Relaxed structures from a DFT study of S on Ru's site at the coherent twin boundary on (10-11) in Ru (P63/mmc)

They can include metastable forms and reference structures, such as a clean host or a free molecule. Learned potentials proposed many of the starting structures, and made any amorphous part.

A guest at one site (Ru251S), relaxed in r2SCAN:
252
Lattice="0 -9.7272 0 9.465 4.8636 0 0 0 37.0777" pbc="T T T"
Ru 0.002 -4.648 0.797
Ru 2.706 -4.648 0.798
Ru 5.411 -4.647 0.797
Ru 8.115 -4.646 0.794
Ru 1.354 0.218 0.795
Ru 4.058 0.218 0.795
Ru 6.763 0.217 0.794
Ru 0.001 -7.266 1.137
Ru 2.706 -7.264 1.139
Ru 1.355 -2.402 1.139
Ru 4.058 -2.404 1.136
Ru 6.764 -2.403 1.136
Ru 5.411 2.462 1.136
Ru 8.115 2.461 1.138
Ru 1.352 -5.772 2.84
Ru 4.064 -5.769 2.84
Ru 6.763 -5.773 2.846
Ru 0.001 -0.911 2.844
Ru 2.708 -0.904 2.844
Ru 5.413 -0.909 2.84
Ru 8.115 -0.908 2.844
Ru 1.353 -8.396 3.186
Ru 0.003 -3.533 3.189
Ru 2.706 -3.526 3.195
Ru 5.411 -3.53 3.189
Ru 8.113 -3.53 3.188
Ru 4.062 1.332 3.184
Ru 6.765 1.337 3.19
Ru 2.71 -6.896 4.904
Ru 5.409 -6.91 4.92
Ru 1.349 -2.043 4.91
Ru 4.061 -2.045 4.903
Ru 6.76 -2.047 4.908
Ru 9.464 -2.043 4.919
Ru 8.119 2.815 4.911
Ru 1.356 -4.652 5.234
Ru 4.059 -4.66 5.234
Ru 6.764 -4.662 5.236
Ru 9.461 -4.663 5.22
Ru 2.714 0.203 5.226
Ru 5.419 0.2 5.219
Ru 8.116 0.2 5.237
Ru 1.344 -7.99 6.853
Ru 0.004 -3.185 6.933
Ru 2.707 -3.163 6.934
Ru 5.413 -3.178 6.944
Ru 8.117 -3.168 6.934
Ru 4.081 1.707 6.902
Ru 6.759 1.693 6.94
Ru 2.713 -5.753 7.329
Ru 0.006 -5.75 7.345
Ru 5.411 -5.745 7.336
Ru 1.348 -0.867 7.304
Ru 4.086 -0.918 7.262
Ru 6.76 -0.882 7.326
Ru 8.105 3.974 7.319
Ru 1.398 -7.026 9.217
Ru 4.047 -6.97 9.217
Ru 1.364 -4.334 9.217
Ru 4.054 -4.318 9.217
Ru 6.707 -4.309 9.217
Ru 9.355 -4.339 9.217
Ru 0.005 -2.097 9.217
Ru 2.718 -2.056 9.217
Ru 8.098 -2.075 9.217
Ru 5.387 -2.046 9.217
S 2.174 0.34 9.217
Ru 8.094 0.545 9.217
Ru 5.447 0.565 9.217
Ru 6.768 2.8 9.217
Ru 2.713 -5.753 11.104
Ru 0.006 -5.75 11.088
Ru 5.411 -5.745 11.097
Ru 1.348 -0.867 11.129
Ru 6.76 -0.882 11.107
Ru 8.105 3.974 11.114
Ru 4.086 -0.918 11.171
Ru 0.004 -3.185 11.5
Ru 2.707 -3.163 11.499
Ru 5.413 -3.178 11.489
Ru 8.117 -3.168 11.499
Ru 4.081 1.707 11.531
Ru 6.759 1.693 11.493
Ru 1.344 -7.99 11.58
Ru 1.356 -4.652 13.199
Ru 4.059 -4.66 13.199
Ru 6.764 -4.662 13.197
Ru 9.461 -4.663 13.213
Ru 2.714 0.203 13.207
Ru 5.419 0.2 13.214
Ru 8.116 0.2 13.196
Ru 2.71 -6.896 13.529
Ru 5.409 -6.91 13.513
Ru 1.349 -2.043 13.523
Ru 4.061 -2.045 13.53
Ru 6.76 -2.047 13.525
Ru 9.464 -2.043 13.514
Ru 8.119 2.815 13.522
Ru 1.353 -8.396 15.247
Ru 0.003 -3.533 15.244
Ru 2.706 -3.526 15.238
Ru 5.411 -3.53 15.245
Ru 8.113 -3.53 15.245
Ru 4.062 1.332 15.249
Ru 6.765 1.337 15.243
Ru 1.352 -5.772 15.593
Ru 4.064 -5.769 15.593
Ru 6.763 -5.773 15.587
Ru 0.001 -0.911 15.589
Ru 2.708 -0.904 15.589
Ru 5.413 -0.909 15.593
Ru 8.115 -0.908 15.589
Ru 0.001 -7.266 17.296
Ru 2.706 -7.264 17.294
Ru 1.355 -2.402 17.294
Ru 4.058 -2.404 17.297
Ru 6.764 -2.403 17.297
Ru 5.411 2.462 17.297
Ru 8.115 2.461 17.295
Ru 0.002 -4.648 17.636
Ru 2.706 -4.648 17.635
Ru 5.411 -4.647 17.636
Ru 8.115 -4.646 17.639
Ru 1.354 0.218 17.638
Ru 4.058 0.218 17.638
Ru 6.763 0.217 17.639
Ru 1.353 -6.137 19.349
Ru 4.059 -6.137 19.349
Ru 6.762 -6.137 19.35
Ru 0.002 -1.274 19.349
Ru 2.705 -1.273 19.349
Ru 5.409 -1.274 19.35
Ru 8.114 -1.273 19.35
Ru 0 -8.381 19.688
Ru 1.354 -3.518 19.69
Ru 4.057 -3.518 19.69
Ru 6.761 -3.519 19.691
Ru 2.705 1.345 19.689
Ru 5.41 1.346 19.689
Ru 8.114 1.346 19.691
Ru 0 -5.013 21.396
Ru 2.704 -5.012 21.396
Ru 5.409 -5.014 21.396
Ru 8.113 -5.013 21.396
Ru 1.352 -0.149 21.396
Ru 4.057 -0.149 21.396
Ru 6.761 -0.15 21.396
Ru 1.353 -7.255 21.743
Ru 4.055 -7.255 21.743
Ru 0 -2.392 21.742
Ru 2.704 -2.392 21.742
Ru 5.409 -2.392 21.742
Ru 8.113 -2.391 21.742
Ru 6.761 2.472 21.742
Ru 0 -8.741 23.461
Ru 1.351 -3.877 23.461
Ru 4.056 -3.877 23.461
Ru 6.761 -3.877 23.462
Ru 2.704 0.986 23.462
Ru 5.408 0.986 23.462
Ru 8.112 0.986 23.462
Ru -0.001 -6.124 23.782
Ru 2.704 -6.124 23.782
Ru 5.408 -6.124 23.782
Ru 1.352 -1.26 23.782
Ru 4.055 -1.26 23.782
Ru 6.76 -1.26 23.782
Ru 8.112 3.603 23.782
Ru 1.35 -7.614 25.48
Ru 4.055 -7.614 25.48
Ru 2.703 -2.75 25.48
Ru 5.407 -2.75 25.48
Ru 8.111 -2.75 25.48
Ru 6.759 2.113 25.48
Ru 9.464 2.113 25.48
Ru 1.351 -5.035 25.87
Ru 4.055 -5.035 25.87
Ru 6.759 -5.036 25.87
Ru 2.703 -0.172 25.87
Ru 5.407 -0.172 25.87
Ru 8.112 -0.172 25.87
Ru 9.463 4.691 25.87
Ru 1.351 -8.705 27.755
Ru 2.703 -6.465 27.755
Ru 5.407 -6.465 27.755
Ru -0.001 -3.842 27.755
Ru 2.704 -3.842 27.755
Ru 5.408 -3.841 27.755
Ru 8.112 -3.842 27.755
Ru 1.351 -1.602 27.755
Ru 4.055 -1.602 27.755
Ru 6.76 -1.602 27.755
Ru 9.464 -1.602 27.755
Ru 4.056 1.022 27.755
Ru 6.759 1.022 27.755
Ru 8.111 3.262 27.755
Ru 1.351 -5.035 29.641
Ru 4.055 -5.035 29.641
Ru 6.759 -5.036 29.64
Ru 2.703 -0.172 29.64
Ru 5.407 -0.172 29.641
Ru 8.112 -0.172 29.64
Ru 9.463 4.691 29.641
Ru 1.35 -7.614 30.03
Ru 4.055 -7.614 30.031
Ru 2.703 -2.75 30.03
Ru 5.407 -2.75 30.031
Ru 8.111 -2.75 30.031
Ru 6.759 2.113 30.031
Ru 9.464 2.113 30.031
Ru -0.001 -6.124 31.729
Ru 2.704 -6.124 31.729
Ru 5.408 -6.124 31.728
Ru 1.352 -1.26 31.728
Ru 4.055 -1.26 31.728
Ru 6.76 -1.26 31.728
Ru 8.112 3.603 31.728
Ru 0 -8.741 32.049
Ru 1.351 -3.877 32.049
Ru 4.056 -3.877 32.049
Ru 6.761 -3.877 32.049
Ru 2.704 0.986 32.049
Ru 5.408 0.986 32.049
Ru 8.112 0.986 32.049
Ru 1.353 -7.255 33.768
Ru 4.055 -7.255 33.768
Ru 0 -2.392 33.769
Ru 2.704 -2.392 33.769
Ru 5.409 -2.392 33.769
Ru 8.113 -2.391 33.768
Ru 6.761 2.472 33.769
Ru 0 -5.013 34.115
Ru 2.704 -5.012 34.115
Ru 5.409 -5.014 34.115
Ru 8.113 -5.013 34.115
Ru 1.352 -0.149 34.115
Ru 4.057 -0.149 34.115
Ru 6.761 -0.15 34.115
Ru 0 -8.381 35.823
Ru 1.354 -3.518 35.821
Ru 4.057 -3.518 35.821
Ru 6.761 -3.519 35.82
Ru 2.705 1.345 35.821
Ru 5.41 1.346 35.822
Ru 8.114 1.346 35.82
Ru 1.353 -6.137 36.161
Ru 4.059 -6.137 36.161
Ru 6.762 -6.137 36.161
Ru 0.002 -1.274 36.161
Ru 2.705 -1.273 36.162
Ru 5.409 -1.274 36.161
Ru 8.114 -1.273 36.161

A guest at one site (Ru251S), relaxed in r2SCAN:
252
Lattice="0 -9.7272 0 9.465 4.8636 0 0 0 37.0777" pbc="T T T"
Ru 0.013 -4.652 0.807
Ru 2.713 -4.653 0.805
Ru 5.417 -4.653 0.804
Ru 8.124 -4.65 0.804
Ru 1.361 0.211 0.805
Ru 4.067 0.212 0.805
Ru 6.772 0.214 0.804
Ru 0.012 -7.27 1.146
Ru 2.714 -7.272 1.148
Ru 1.362 -2.409 1.142
Ru 4.066 -2.409 1.143
Ru 6.768 -2.404 1.142
Ru 5.421 2.457 1.145
Ru 8.125 2.459 1.145
Ru 4.071 -5.78 2.841
Ru 6.775 -5.776 2.849
Ru 8.125 -0.914 2.848
Ru 1.364 -5.781 2.85
Ru 0.017 -0.909 2.86
Ru 2.712 -0.906 2.857
Ru 5.415 -0.906 2.857
Ru 1.368 -8.394 3.209
Ru 0.023 -3.538 3.211
Ru 2.716 -3.524 3.2
Ru 5.427 -3.526 3.187
Ru 8.129 -3.532 3.197
Ru 4.062 1.332 3.206
Ru 6.771 1.33 3.196
Ru 0.007 -6.916 4.935
Ru 5.428 -6.93 4.917
Ru 6.778 -2.051 4.916
Ru 1.368 -2.049 4.923
Ru 4.063 -2.049 4.917
Ru 8.125 2.817 4.924
Ru 2.71 -6.894 4.999
Ru 0.007 -9.535 5.236
Ru 6.777 -4.666 5.231
Ru 1.306 -4.649 5.212
Ru 4.119 -4.64 5.186
Ru 5.424 0.185 5.232
Ru 8.119 0.196 5.235
Ru 2.711 0.206 5.251
Ru 1.335 -8.083 6.946
Ru 8.116 -3.177 6.947
Ru 5.436 -3.147 6.94
Ru 4.092 1.616 6.937
Ru 6.781 1.691 6.937
Ru 9.461 1.685 6.95
Ru 2.712 -3.277 7.002
S 3.094 -5.643 7.072
Ru 5.451 -5.738 7.324
Ru 1.361 -0.909 7.332
Ru 4.053 -0.916 7.326
Ru 6.79 -0.878 7.33
Ru 9.436 -0.881 7.341
Ru 8.125 3.985 7.331
Ru 0.004 -9.163 9.225
Ru 1.377 -6.904 9.176
Ru 3.988 -6.89 9.172
Ru 6.764 -4.306 9.229
Ru 2.699 -2.063 9.226
Ru 8.108 -2.07 9.224
Ru 5.423 -2.048 9.216
Ru 2.699 0.56 9.225
Ru 5.385 0.574 9.214
Ru 8.11 0.556 9.235
Ru 6.757 2.796 9.211
Ru 9.449 2.812 9.217
Ru 1.325 -4.266 9.328
Ru 4.068 -4.255 9.335
Ru 5.401 -5.758 11.103
Ru 2.693 -5.725 11.103
Ru 1.345 -0.881 11.109
Ru 4.055 -0.873 11.102
Ru 6.751 -0.885 11.117
Ru 9.454 -0.892 11.111
Ru 8.109 3.98 11.112
Ru 1.344 -8.022 11.465
Ru 2.7 -3.153 11.505
Ru 5.399 -3.177 11.477
Ru 8.108 -3.167 11.494
Ru 4.054 1.709 11.456
Ru 6.755 1.696 11.49
Ru 9.464 1.69 11.483
Ru 1.346 -4.653 13.202
Ru 4.051 -4.654 13.2
Ru 6.752 -4.652 13.191
Ru 9.46 -4.651 13.192
Ru 2.7 0.228 13.176
Ru 5.402 0.213 13.192
Ru 8.112 0.212 13.193
Ru 2.699 -6.896 13.508
Ru 5.401 -6.901 13.509
Ru 1.343 -2.029 13.522
Ru 4.056 -2.03 13.519
Ru 6.755 -2.032 13.518
Ru 9.461 -2.037 13.514
Ru 8.108 2.831 13.516
Ru 1.348 -8.384 15.232
Ru 2.7 -3.52 15.234
Ru 5.402 -3.521 15.234
Ru 8.107 -3.522 15.234
Ru 4.051 1.344 15.231
Ru 6.756 1.342 15.234
Ru 9.461 1.342 15.235
Ru 1.349 -5.766 15.582
Ru 4.052 -5.766 15.582
Ru 6.754 -5.764 15.58
Ru 2.7 -0.899 15.574
Ru 5.404 -0.898 15.578
Ru 8.109 -0.901 15.581
Ru 9.461 3.965 15.578
Ru 2.7 -7.258 17.288
Ru 1.348 -2.395 17.287
Ru 4.052 -2.394 17.287
Ru 6.757 -2.395 17.288
Ru 9.461 -2.396 17.288
Ru 5.404 2.467 17.287
Ru 8.108 2.469 17.288
Ru 2.7 -4.64 17.629
Ru 5.405 -4.64 17.628
Ru 8.108 -4.64 17.629
Ru 1.349 0.224 17.629
Ru 4.052 0.224 17.629
Ru 6.757 0.224 17.629
Ru 9.46 0.224 17.628
Ru 1.348 -6.131 19.342
Ru 4.053 -6.131 19.342
Ru 6.757 -6.131 19.343
Ru 2.7 -1.266 19.342
Ru 5.405 -1.267 19.342
Ru 8.109 -1.267 19.342
Ru 9.461 3.596 19.342
Ru 1.349 -3.512 19.683
Ru 4.052 -3.512 19.683
Ru 6.757 -3.512 19.683
Ru 9.461 -3.513 19.682
Ru 2.7 1.351 19.683
Ru 5.405 1.351 19.682
Ru 8.109 1.352 19.683
Ru 2.701 -5.007 21.391
Ru 5.405 -5.007 21.39
Ru 8.109 -5.007 21.39
Ru 1.348 -0.144 21.39
Ru 4.053 -0.144 21.39
Ru 6.757 -0.144 21.39
Ru 9.462 -0.144 21.39
Ru 1.349 -7.25 21.737
Ru 4.053 -7.25 21.737
Ru 2.701 -2.387 21.736
Ru 5.406 -2.386 21.736
Ru 8.11 -2.386 21.738
Ru 6.757 2.477 21.737
Ru 9.461 2.477 21.737
Ru 1.35 -3.873 23.458
Ru 4.053 -3.873 23.458
Ru 6.758 -3.873 23.458
Ru 9.462 -3.873 23.458
Ru 2.701 0.991 23.458
Ru 5.406 0.991 23.458
Ru 8.11 0.991 23.458
Ru 2.702 -6.12 23.778
Ru 5.406 -6.119 23.778
Ru 1.35 -1.255 23.779
Ru 4.054 -1.255 23.779
Ru 6.758 -1.256 23.778
Ru 9.462 -1.256 23.778
Ru 8.11 3.608 23.778
Ru 1.35 -7.61 25.478
Ru 4.054 -7.61 25.478
Ru 2.702 -2.747 25.478
Ru 5.406 -2.747 25.478
Ru 8.11 -2.747 25.478
Ru 6.758 2.117 25.478
Ru 9.462 2.116 25.478
Ru 1.351 -5.032 25.868
Ru 4.055 -5.032 25.868
Ru 6.759 -5.032 25.869
Ru 2.702 -0.169 25.869
Ru 5.407 -0.169 25.868
Ru 8.111 -0.169 25.869
Ru 9.463 4.694 25.869
Ru 1.352 -8.703 27.755
Ru 0 -6.463 27.755
Ru 2.704 -6.463 27.755
Ru 5.408 -6.463 27.755
Ru 0 -3.839 27.755
Ru 2.704 -3.839 27.755
Ru 5.409 -3.839 27.755
Ru 8.113 -3.839 27.755
Ru 1.352 -1.599 27.755
Ru 4.056 -1.599 27.755
Ru 6.761 -1.599 27.755
Ru 4.057 1.024 27.755
Ru 6.761 1.024 27.755
Ru 8.112 3.264 27.755
Ru 1.354 -5.035 29.641
Ru 4.057 -5.034 29.641
Ru 6.762 -5.035 29.642
Ru 0.001 -0.171 29.642
Ru 2.706 -0.171 29.641
Ru 5.41 -0.171 29.642
Ru 8.114 -0.171 29.642
Ru 1.354 -7.613 30.033
Ru 4.058 -7.613 30.032
Ru 2.706 -2.75 30.033
Ru 0.002 -2.749 30.033
Ru 5.41 -2.75 30.033
Ru 8.115 -2.749 30.032
Ru 6.763 2.114 30.033
Ru 0.003 -6.124 31.733
Ru 2.708 -6.124 31.732
Ru 5.412 -6.124 31.733
Ru 1.356 -1.26 31.732
Ru 4.06 -1.26 31.731
Ru 6.765 -1.26 31.732
Ru 8.116 3.603 31.732
Ru 0.004 -8.741 32.052
Ru 1.356 -3.878 32.052
Ru 4.06 -3.877 32.052
Ru 6.765 -3.878 32.053
Ru 2.709 0.986 32.052
Ru 5.413 0.985 32.052
Ru 8.117 0.986 32.052
Ru 1.358 -7.257 33.773
Ru 4.062 -7.257 33.773
Ru 0.005 -2.393 33.774
Ru 2.71 -2.393 33.774
Ru 5.414 -2.393 33.775
Ru 8.119 -2.393 33.773
Ru 6.766 2.471 33.774
Ru 0.006 -5.014 34.121
Ru 2.71 -5.014 34.12
Ru 5.415 -5.014 34.121
Ru 8.119 -5.015 34.119
Ru 1.358 -0.151 34.121
Ru 4.062 -0.151 34.12
Ru 6.767 -0.151 34.12
Ru 0.008 -8.384 35.83
Ru 1.36 -3.522 35.826
Ru 4.064 -3.522 35.827
Ru 6.77 -3.52 35.825
Ru 2.712 1.343 35.829
Ru 5.416 1.343 35.829
Ru 8.121 1.343 35.828
Ru 1.36 -6.142 36.167
Ru 4.064 -6.142 36.167
Ru 6.768 -6.14 36.169
Ru 0.01 -1.276 36.169
Ru 2.712 -1.276 36.169
Ru 5.417 -1.276 36.169
Ru 8.123 -1.275 36.167

A guest at one site (Ru251S), relaxed in r2SCAN:
252
Lattice="0 -9.7272 0 9.465 4.8636 0 0 0 37.0777" pbc="T T T"
Ru -0.001 -4.659 0.812
Ru 8.11 -4.657 0.805
Ru 2.701 -4.633 0.807
Ru 5.415 -4.632 0.807
Ru 1.34 0.193 0.802
Ru 4.043 0.217 0.81
Ru 6.771 0.213 0.801
S 3.119 -7.094 0.957
Ru 1.35 -2.405 1.145
Ru 4.058 -2.395 1.146
Ru 6.785 -2.405 1.145
Ru 5.461 2.462 1.139
Ru 8.126 2.457 1.144
Ru 9.437 -2.409 1.15
Ru 5.411 -0.924 2.848
Ru 1.341 -5.762 2.873
Ru 4.048 -5.778 2.859
Ru 6.767 -5.771 2.855
Ru 2.695 -0.907 2.853
Ru 8.106 -0.909 2.86
Ru 9.459 3.939 2.853
Ru 1.332 -8.406 3.223
Ru -0.001 -3.532 3.202
Ru 2.702 -3.546 3.195
Ru 5.404 -3.53 3.204
Ru 8.111 -3.532 3.203
Ru 6.758 1.333 3.198
Ru 4.06 1.302 3.253
Ru 2.695 -6.911 4.918
Ru 5.409 -6.906 4.927
Ru 4.051 -2.051 4.922
Ru 1.351 -2.048 4.924
Ru 6.756 -2.042 4.927
Ru 9.457 -2.042 4.927
Ru 8.112 2.82 4.925
Ru 0.009 -9.516 5.224
Ru 1.349 -4.661 5.243
Ru 4.058 -4.661 5.244
Ru 6.757 -4.662 5.244
Ru 2.701 0.189 5.243
Ru 5.399 0.21 5.224
Ru 8.112 0.2 5.246
Ru 1.351 -8.034 6.947
Ru -0.001 -3.176 6.943
Ru 2.703 -3.182 6.937
Ru 5.407 -3.173 6.944
Ru 8.112 -3.175 6.941
Ru 4.055 1.697 6.945
Ru 6.759 1.69 6.942
Ru 2.702 -5.76 7.33
Ru 5.409 -5.75 7.331
Ru 1.347 -0.885 7.336
Ru 4.059 -0.881 7.335
Ru 6.76 -0.886 7.335
Ru 9.463 -0.889 7.333
Ru 8.112 3.977 7.334
Ru 0 -9.185 9.219
Ru 1.351 -6.945 9.222
Ru 4.056 -6.945 9.221
Ru 1.352 -4.32 9.222
Ru 4.055 -4.322 9.22
Ru 6.759 -4.322 9.218
Ru 2.704 -2.081 9.215
Ru 5.408 -2.081 9.218
Ru 8.112 -2.083 9.218
Ru 2.704 0.541 9.213
Ru 5.407 0.543 9.22
Ru 8.112 0.542 9.219
Ru 6.76 2.781 9.219
Ru 9.463 2.783 9.217
Ru -0.001 -5.75 11.105
Ru 2.704 -5.75 11.105
Ru 5.409 -5.75 11.105
Ru 1.353 -0.888 11.105
Ru 4.055 -0.888 11.106
Ru 6.761 -0.888 11.106
Ru 8.112 3.976 11.105
Ru 1.352 -8.036 11.497
Ru 0.001 -3.173 11.495
Ru 2.705 -3.172 11.494
Ru 5.408 -3.172 11.495
Ru 8.113 -3.173 11.495
Ru 4.057 1.691 11.496
Ru 6.761 1.691 11.495
Ru 0 -9.525 13.194
Ru 1.353 -4.663 13.195
Ru 4.056 -4.663 13.195
Ru 6.761 -4.663 13.195
Ru 2.704 0.201 13.194
Ru 5.409 0.202 13.194
Ru 8.113 0.201 13.195
Ru 0 -6.909 13.515
Ru 2.704 -6.909 13.515
Ru 5.408 -6.909 13.514
Ru 1.352 -2.045 13.515
Ru 4.057 -2.045 13.515
Ru 6.761 -2.045 13.515
Ru 8.113 2.818 13.515
Ru 1.352 -8.394 15.236
Ru 0 -3.531 15.236
Ru 2.704 -3.53 15.235
Ru 5.408 -3.531 15.236
Ru 8.113 -3.53 15.235
Ru 4.057 1.333 15.236
Ru 6.761 1.333 15.235
Ru 1.352 -5.773 15.582
Ru 4.057 -5.773 15.582
Ru 6.761 -5.772 15.582
Ru 0 -0.909 15.581
Ru 2.704 -0.909 15.581
Ru 5.409 -0.909 15.582
Ru 8.113 -0.909 15.582
Ru 0 -7.267 17.289
Ru 2.704 -7.267 17.289
Ru 1.352 -2.403 17.289
Ru 4.056 -2.403 17.289
Ru 6.761 -2.403 17.289
Ru 5.408 2.461 17.289
Ru 8.113 2.46 17.289
Ru 0 -4.648 17.63
Ru 2.704 -4.647 17.63
Ru 5.408 -4.648 17.63
Ru 8.113 -4.648 17.63
Ru 1.352 0.216 17.63
Ru 4.056 0.216 17.63
Ru 6.761 0.216 17.63
Ru 1.352 -6.138 19.343
Ru 4.056 -6.138 19.343
Ru 6.76 -6.138 19.343
Ru 0 -1.274 19.343
Ru 2.704 -1.274 19.343
Ru 5.408 -1.274 19.343
Ru 8.113 -1.274 19.343
Ru 0 -8.382 19.684
Ru 1.352 -3.518 19.684
Ru 4.056 -3.518 19.684
Ru 6.761 -3.519 19.684
Ru 2.704 1.345 19.684
Ru 5.408 1.345 19.684
Ru 8.113 1.345 19.684
Ru -0.001 -5.013 21.391
Ru 2.704 -5.013 21.391
Ru 5.408 -5.013 21.391
Ru 8.112 -5.013 21.391
Ru 1.351 -0.15 21.391
Ru 4.056 -0.149 21.391
Ru 6.76 -0.149 21.391
Ru 1.352 -7.255 21.737
Ru 4.056 -7.255 21.737
Ru 0 -2.391 21.737
Ru 2.704 -2.391 21.737
Ru 5.408 -2.392 21.737
Ru 8.112 -2.391 21.737
Ru 6.76 2.472 21.737
Ru 0 -8.74 23.457
Ru 1.352 -3.877 23.458
Ru 4.056 -3.877 23.458
Ru 6.76 -3.876 23.458
Ru 2.704 0.987 23.458
Ru 5.408 0.987 23.458
Ru 8.112 0.987 23.458
Ru 0 -6.123 23.778
Ru 2.704 -6.123 23.778
Ru 5.408 -6.123 23.778
Ru 1.352 -1.26 23.778
Ru 4.056 -1.259 23.778
Ru 6.761 -1.259 23.778
Ru 8.112 3.604 23.778
Ru 1.352 -7.613 25.477
Ru 4.055 -7.612 25.477
Ru 2.703 -2.749 25.477
Ru 5.408 -2.75 25.476
Ru 8.112 -2.749 25.477
Ru 6.76 2.114 25.477
Ru 9.464 2.114 25.476
Ru 1.352 -5.035 25.868
Ru 4.056 -5.034 25.867
Ru 6.761 -5.035 25.868
Ru 0 -0.172 25.868
Ru 2.704 -0.171 25.868
Ru 5.408 -0.172 25.868
Ru 8.112 -0.171 25.868
Ru 1.353 -8.704 27.753
Ru 0 -6.463 27.755
Ru 2.705 -6.463 27.754
Ru 5.409 -6.464 27.756
Ru 0.001 -3.84 27.754
Ru 2.705 -3.84 27.754
Ru 5.408 -3.84 27.754
Ru 8.114 -3.84 27.753
Ru 1.352 -1.601 27.755
Ru 4.056 -1.6 27.753
Ru 6.761 -1.6 27.756
Ru 4.057 1.023 27.753
Ru 6.762 1.024 27.754
Ru 8.114 3.264 27.752
Ru 1.353 -5.034 29.64
Ru 4.058 -5.034 29.64
Ru 6.763 -5.033 29.638
Ru 0.001 -0.168 29.641
Ru 2.705 -0.171 29.64
Ru 5.409 -0.169 29.641
Ru 8.114 -0.171 29.64
Ru 1.352 -7.613 30.03
Ru 4.057 -7.613 30.03
Ru 0.003 -2.748 30.032
Ru 2.705 -2.749 30.031
Ru 5.41 -2.748 30.031
Ru 8.114 -2.747 30.029
Ru 6.762 2.117 30.031
Ru 0.002 -6.12 31.731
Ru 2.706 -6.124 31.729
Ru 5.41 -6.123 31.727
Ru 1.354 -1.26 31.728
Ru 4.059 -1.258 31.728
Ru 6.765 -1.258 31.731
Ru 8.116 3.605 31.73
Ru 0.003 -8.739 32.049
Ru 1.354 -3.877 32.046
Ru 4.06 -3.876 32.049
Ru 5.415 0.987 32.048
Ru 6.759 -3.874 32.05
Ru 2.706 0.99 32.052
Ru 8.116 0.989 32.051
Ru 1.354 -7.259 33.763
Ru 4.066 -7.256 33.76
Ru 0.004 -2.383 33.775
Ru 2.704 -2.387 33.774
Ru 5.41 -2.38 33.776
Ru 8.116 -2.391 33.768
Ru 6.767 2.475 33.769
Ru 0.018 -5.021 34.132
Ru 2.711 -5.003 34.123
Ru 5.418 -5.007 34.106
Ru 8.119 -5.009 34.118
Ru 1.355 -0.146 34.119
Ru 4.058 -0.15 34.117
Ru 6.764 -0.146 34.117
Ru 0.003 -8.384 35.836
Ru 1.356 -3.513 35.825
Ru 4.063 -3.508 35.824
Ru 6.764 -3.518 35.82
Ru 2.696 1.341 35.835
Ru 5.414 1.333 35.818
Ru 8.119 1.347 35.826
Ru 1.307 -6.124 36.138
Ru 4.089 -6.117 36.124
Ru 6.769 -6.136 36.16
Ru 0.004 -1.275 36.165
Ru 2.705 -1.257 36.181
Ru 5.406 -1.272 36.169
Ru 8.112 -1.276 36.164
